Relaxed structures from a DFT study of BF3 adsorbed on hydroxylated hexagonal La2O3(0001), with 10.0 OH per nm²

They can include metastable forms and reference structures, such as a clean host or a free molecule. Learned potentials proposed many of the starting structures, and made any amorphous part.

A slab (BF3H12La36O60), relaxed in r2SCAN+rVV10 with the first 45 atoms held:
112
Lattice="11.7859 0 0 -5.893 10.2069 0 0 0 29" pbc="T T F"
O 1.963 1.134 5
O 5.891 1.134 5
O 9.82 1.134 5
O -0.001 4.536 5
O 3.927 4.536 5
O 7.856 4.536 5
O -1.966 7.938 5
O 1.963 7.938 5
O 5.891 7.938 5
La -0.001 2.267 5.603
La 3.928 2.267 5.603
La 7.856 2.267 5.603
La -1.965 5.67 5.603
La 1.963 5.67 5.603
La 5.892 5.67 5.603
La -3.93 9.072 5.603
La -0.001 9.072 5.603
La 3.928 9.072 5.603
O 3.926 0 7.106
O 7.855 0 7.106
O 11.784 0 7.106
O 1.962 3.402 7.106
O 5.891 3.402 7.106
O 9.82 3.402 7.106
O -0.002 6.805 7.106
O 3.926 6.805 7.106
O 7.855 6.805 7.106
La 1.96 1.131 8.585
La 5.888 1.131 8.585
La 9.817 1.131 8.585
La -0.005 4.533 8.585
La 3.924 4.533 8.585
La 7.853 4.533 8.585
La -1.969 7.936 8.585
La 1.96 7.936 8.585
La 5.888 7.936 8.585
O -0.004 2.265 9.241
O 3.924 2.265 9.241
O 7.853 2.265 9.241
O -1.968 5.668 9.241
O 1.96 5.668 9.241
O 5.889 5.668 9.241
O -3.933 9.07 9.241
O -0.004 9.07 9.241
O 3.924 9.07 9.241
O 5.885 1.046 11.03
O 1.892 1.164 11.039
O 9.884 1.169 11.045
O 5.887 7.928 10.956
O 3.973 4.572 11.086
O 7.787 4.573 11.077
O -1.915 7.888 11.12
O 1.934 7.908 11.134
O 0 4.557 11.266
La 3.9 2.226 11.667
La 7.868 2.23 11.684
La 5.886 5.774 11.726
La -3.973 9.082 11.745
La -0.002 9.066 11.661
La -0.008 2.237 11.812
La -2.061 5.634 11.754
La 2.048 5.644 11.751
La 3.997 9.103 11.751
O 5.856 2.835 13.171
O 5.992 9.856 13.184
O 2.503 3.205 13.332
O 9.229 3.273 13.322
O -4.034 7.156 13.294
O 4.031 7.236 13.292
O 3.671 0.201 13.422
O 8.101 0.278 13.456
H 5.876 3.698 13.665
O 0.034 8.695 14.032
O 1.72 5.824 14.135
O -1.664 5.878 14.127
O 5.86 5.206 14.244
O -0.061 2.338 14.351
La 5.869 0.834 14.652
La 5.903 7.801 14.721
La 1.979 1.338 14.75
La 8.075 4.712 14.817
La 9.661 1.429 14.89
La 3.69 4.622 14.867
La -2.009 8.011 14.948
La 2.094 7.972 14.909
La -0.009 4.621 15.151
O 4.201 2.305 15.709
O 7.394 2.467 15.679
O 4.199 9.351 15.651
O -4.159 9.396 15.846
O 3.886 6.586 16.254
O 7.933 6.667 16.289
O 0.06 6.876 16.274
O 1.838 3.543 16.375
O -1.931 3.664 16.353
H 7.55 2.307 16.617
H 4.103 9.23 16.607
O -1.141 9.702 16.553
H 4.177 2.285 16.67
H -4.106 8.997 16.719
O 1.378 9.787 16.657
H 0.398 9.649 16.88
H 7.942 6.544 17.243
H 3.807 6.852 17.175
H 0.05 7.162 17.192
H -1.654 10.125 17.244
H 9.664 3.411 17.26
H 1.97 3.513 17.325
F 8.959 1.004 17.471
B 2.177 10.12 17.829
F 3.005 9.029 18.169
F 7.286 0.306 18.887

A slab (BF3H12La36O60), relaxed in r2SCAN+rVV10 with the first 45 atoms held:
112
Lattice="11.7859 0 0 -5.893 10.2069 0 0 0 29" pbc="T T F"
O 1.963 1.134 5
O 5.891 1.134 5
O 9.82 1.134 5
O -0.001 4.536 5
O 3.927 4.536 5
O 7.856 4.536 5
O -1.966 7.938 5
O 1.963 7.938 5
O 5.891 7.938 5
La -0.001 2.267 5.603
La 3.928 2.267 5.603
La 7.856 2.267 5.603
La -1.965 5.67 5.603
La 1.963 5.67 5.603
La 5.892 5.67 5.603
La -3.93 9.072 5.603
La -0.001 9.072 5.603
La 3.928 9.072 5.603
O 3.926 0 7.106
O 7.855 0 7.106
O 11.784 0 7.106
O 1.962 3.402 7.106
O 5.891 3.402 7.106
O 9.82 3.402 7.106
O -0.002 6.805 7.106
O 3.926 6.805 7.106
O 7.855 6.805 7.106
La 1.96 1.131 8.585
La 5.888 1.131 8.585
La 9.817 1.131 8.585
La -0.005 4.533 8.585
La 3.924 4.533 8.585
La 7.853 4.533 8.585
La -1.969 7.936 8.585
La 1.96 7.936 8.585
La 5.888 7.936 8.585
O -0.004 2.265 9.241
O 3.924 2.265 9.241
O 7.853 2.265 9.241
O -1.968 5.668 9.241
O 1.96 5.668 9.241
O 5.889 5.668 9.241
O -3.933 9.07 9.241
O -0.004 9.07 9.241
O 3.924 9.07 9.241
O 5.873 1.039 11.016
O 1.901 1.169 11.034
O 9.881 1.18 11.026
O 5.888 7.928 10.951
O 3.959 4.577 11.096
O 7.776 4.57 11.074
O -1.895 7.882 11.131
O 1.939 7.901 11.146
O 0.009 4.564 11.272
La 3.905 2.228 11.672
La 7.849 2.221 11.681
La -2.06 5.628 11.745
La 5.881 5.775 11.721
La -3.962 9.082 11.714
La 0.01 9.071 11.692
La 3.999 9.119 11.73
La -0.01 2.24 11.786
La 2.041 5.643 11.793
O 5.839 2.769 13.188
O 6.061 9.876 13.185
O 2.458 3.248 13.305
O 9.196 3.278 13.319
O -4.009 7.136 13.278
O 4.035 7.299 13.308
O 3.642 0.092 13.399
O 8.151 0.219 13.373
H 5.866 3.638 13.664
O -1.606 5.882 14.106
O 0.065 8.626 14.09
O 5.823 5.194 14.193
O -0.122 2.344 14.301
O 1.719 5.854 14.266
La 1.904 1.28 14.673
La 5.925 7.8 14.735
La 5.884 0.791 14.783
La 8.061 4.753 14.781
La -2.096 8.044 14.818
La 9.571 1.431 14.885
La 3.677 4.579 14.898
La 2.224 8.081 14.87
La -0.013 4.528 15.111
O 4.162 2.224 15.684
O 7.302 2.623 15.66
O -4.076 9.403 15.847
O 4.502 9.495 15.759
O 7.775 0.01 16.246
O 3.964 6.653 16.204
O 7.799 6.676 16.23
O 1.854 3.309 16.312
O -1.944 3.557 16.339
O -1.057 9.57 16.525
H 3.791 2.268 16.571
H 7.478 2.396 16.579
H 4.131 9.376 16.639
H -4.11 9.032 16.733
F -1.172 6.476 16.835
H 0.143 8.533 16.959
O 0.781 7.766 17.061
H 1.624 9.971 17.139
H 1.678 3.545 17.227
H -3.715 6.653 17.152
H 3.86 6.725 17.158
H -1.585 9.913 17.25
H -2.031 3.744 17.278
F 0.761 5.484 17.513
B 0.036 6.704 17.647
F -0.365 6.894 18.942

A slab (BF3H12La36O60), relaxed in r2SCAN+rVV10 with the first 45 atoms held:
112
Lattice="11.7859 0 0 -5.893 10.2069 0 0 0 29" pbc="T T F"
O 1.963 1.134 5
O 5.891 1.134 5
O 9.82 1.134 5
O -0.001 4.536 5
O 3.927 4.536 5
O 7.856 4.536 5
O -1.966 7.938 5
O 1.963 7.938 5
O 5.891 7.938 5
La -0.001 2.267 5.603
La 3.928 2.267 5.603
La 7.856 2.267 5.603
La -1.965 5.67 5.603
La 1.963 5.67 5.603
La 5.892 5.67 5.603
La -3.93 9.072 5.603
La -0.001 9.072 5.603
La 3.928 9.072 5.603
O 3.926 0 7.106
O 7.855 0 7.106
O 11.784 0 7.106
O 1.962 3.402 7.106
O 5.891 3.402 7.106
O 9.82 3.402 7.106
O -0.002 6.805 7.106
O 3.926 6.805 7.106
O 7.855 6.805 7.106
La 1.96 1.131 8.585
La 5.888 1.131 8.585
La 9.817 1.131 8.585
La -0.005 4.533 8.585
La 3.924 4.533 8.585
La 7.853 4.533 8.585
La -1.969 7.936 8.585
La 1.96 7.936 8.585
La 5.888 7.936 8.585
O -0.004 2.265 9.241
O 3.924 2.265 9.241
O 7.853 2.265 9.241
O -1.968 5.668 9.241
O 1.96 5.668 9.241
O 5.889 5.668 9.241
O -3.933 9.07 9.241
O -0.004 9.07 9.241
O 3.924 9.07 9.241
O 5.884 1.045 11.031
O 1.889 1.162 11.038
O 9.885 1.17 11.046
O 5.885 7.925 10.96
O 3.97 4.576 11.089
O 7.787 4.578 11.075
O -1.915 7.889 11.122
O 1.936 7.908 11.132
O 0.001 4.556 11.26
La 3.897 2.225 11.664
La 7.868 2.232 11.682
La 5.887 5.771 11.725
La -3.974 9.082 11.745
La 0 9.065 11.659
La -0.008 2.238 11.817
La -2.056 5.633 11.752
La 2.043 5.646 11.751
La 3.997 9.106 11.754
O 5.846 2.85 13.152
O 5.99 9.855 13.187
O 2.502 3.2 13.331
O 9.231 3.281 13.313
O -4.029 7.162 13.303
O 4.025 7.255 13.316
O 3.67 0.201 13.423
O 8.101 0.291 13.45
H 5.881 3.701 13.662
O 0.042 8.699 14.03
O 1.723 5.823 14.138
O -1.651 5.885 14.12
O 5.862 5.218 14.245
O -0.06 2.343 14.357
La 5.871 0.84 14.637
La 5.904 7.807 14.727
La 1.981 1.343 14.761
La 8.082 4.729 14.81
La 9.652 1.445 14.89
La 3.693 4.617 14.856
La -2.008 8.02 14.935
La 2.096 7.974 14.921
La -0.007 4.627 15.166
O 7.399 2.482 15.644
O 4.214 2.308 15.714
O 4.19 9.348 15.668
O -4.168 9.401 15.847
O 3.871 6.577 16.269
O -3.844 6.678 16.292
O 0.071 6.887 16.277
O 1.844 3.544 16.37
O -1.933 3.686 16.352
O -1.132 9.692 16.535
H 7.352 2.383 16.605
H 4.105 9.354 16.629
H 4.252 2.282 16.675
H -4.086 8.994 16.715
O 1.401 9.797 16.672
H 0.413 9.621 16.835
H 9.609 3.395 17.235
H 7.975 6.539 17.243
H 3.835 6.716 17.219
H 0.044 7.174 17.194
H -1.587 10.143 17.249
H 2.007 3.488 17.315
F 9.055 0.962 17.428
B 7.837 0.293 17.835
F 6.941 1.298 18.243
F 2.249 9.636 18.863

A slab (BF3H12La36O60), relaxed in r2SCAN+rVV10 with the first 45 atoms held:
112
Lattice="11.7859 0 0 -5.893 10.2069 0 0 0 29" pbc="T T F"
O 1.963 1.134 5
O 5.891 1.134 5
O 9.82 1.134 5
O -0.001 4.536 5
O 3.927 4.536 5
O 7.856 4.536 5
O -1.966 7.938 5
O 1.963 7.938 5
O 5.891 7.938 5
La -0.001 2.267 5.603
La 3.928 2.267 5.603
La 7.856 2.267 5.603
La -1.965 5.67 5.603
La 1.963 5.67 5.603
La 5.892 5.67 5.603
La -3.93 9.072 5.603
La -0.001 9.072 5.603
La 3.928 9.072 5.603
O 3.926 0 7.106
O 7.855 0 7.106
O 11.784 0 7.106
O 1.962 3.402 7.106
O 5.891 3.402 7.106
O 9.82 3.402 7.106
O -0.002 6.805 7.106
O 3.926 6.805 7.106
O 7.855 6.805 7.106
La 1.96 1.131 8.585
La 5.888 1.131 8.585
La 9.817 1.131 8.585
La -0.005 4.533 8.585
La 3.924 4.533 8.585
La 7.853 4.533 8.585
La -1.969 7.936 8.585
La 1.96 7.936 8.585
La 5.888 7.936 8.585
O -0.004 2.265 9.241
O 3.924 2.265 9.241
O 7.853 2.265 9.241
O -1.968 5.668 9.241
O 1.96 5.668 9.241
O 5.889 5.668 9.241
O -3.933 9.07 9.241
O -0.004 9.07 9.241
O 3.924 9.07 9.241
O 5.872 1.039 11.016
O 1.9 1.168 11.034
O 9.88 1.181 11.027
O 5.887 7.928 10.951
O 3.959 4.577 11.097
O 7.777 4.57 11.074
O -1.896 7.882 11.132
O 1.938 7.901 11.146
O 0.008 4.564 11.272
La 3.904 2.228 11.672
La 7.848 2.221 11.68
La -2.06 5.628 11.746
La 5.88 5.775 11.72
La -3.963 9.082 11.714
La 0.01 9.071 11.692
La 3.999 9.119 11.729
La -0.011 2.24 11.787
La 2.039 5.643 11.793
O 5.837 2.77 13.187
O 6.057 9.878 13.183
O 2.456 3.247 13.305
O 9.193 3.277 13.32
O -4.011 7.136 13.28
O 4.032 7.297 13.308
O 3.64 0.092 13.4
O 8.148 0.218 13.372
H 5.865 3.638 13.665
O -1.608 5.881 14.108
O 0.062 8.626 14.09
O 5.822 5.195 14.194
O -0.124 2.347 14.304
O 1.715 5.853 14.265
La 1.902 1.28 14.674
La 5.922 7.799 14.735
La 5.881 0.791 14.782
La 8.059 4.753 14.782
La -2.1 8.045 14.819
La 9.57 1.43 14.884
La 3.675 4.58 14.895
La 2.22 8.08 14.868
La -0.016 4.53 15.117
O 4.159 2.225 15.683
O 7.299 2.622 15.659
O -4.08 9.402 15.846
O 4.499 9.493 15.758
O 7.772 0.009 16.246
O 3.958 6.653 16.205
O 7.795 6.676 16.231
O 1.852 3.311 16.314
O -1.948 3.554 16.34
O -1.061 9.571 16.526
H 3.787 2.27 16.57
H 7.477 2.393 16.577
H 4.126 9.372 16.637
H -4.114 9.03 16.731
F -1.183 6.478 16.841
H 0.142 8.53 16.956
O 0.775 7.761 17.057
H 1.618 9.974 17.139
H 1.678 3.545 17.23
H -3.721 6.65 17.154
H 3.854 6.725 17.158
H -2.037 3.737 17.28
H -1.586 9.911 17.254
F 0.747 5.481 17.523
B 0.027 6.704 17.651
F -0.37 6.905 18.945
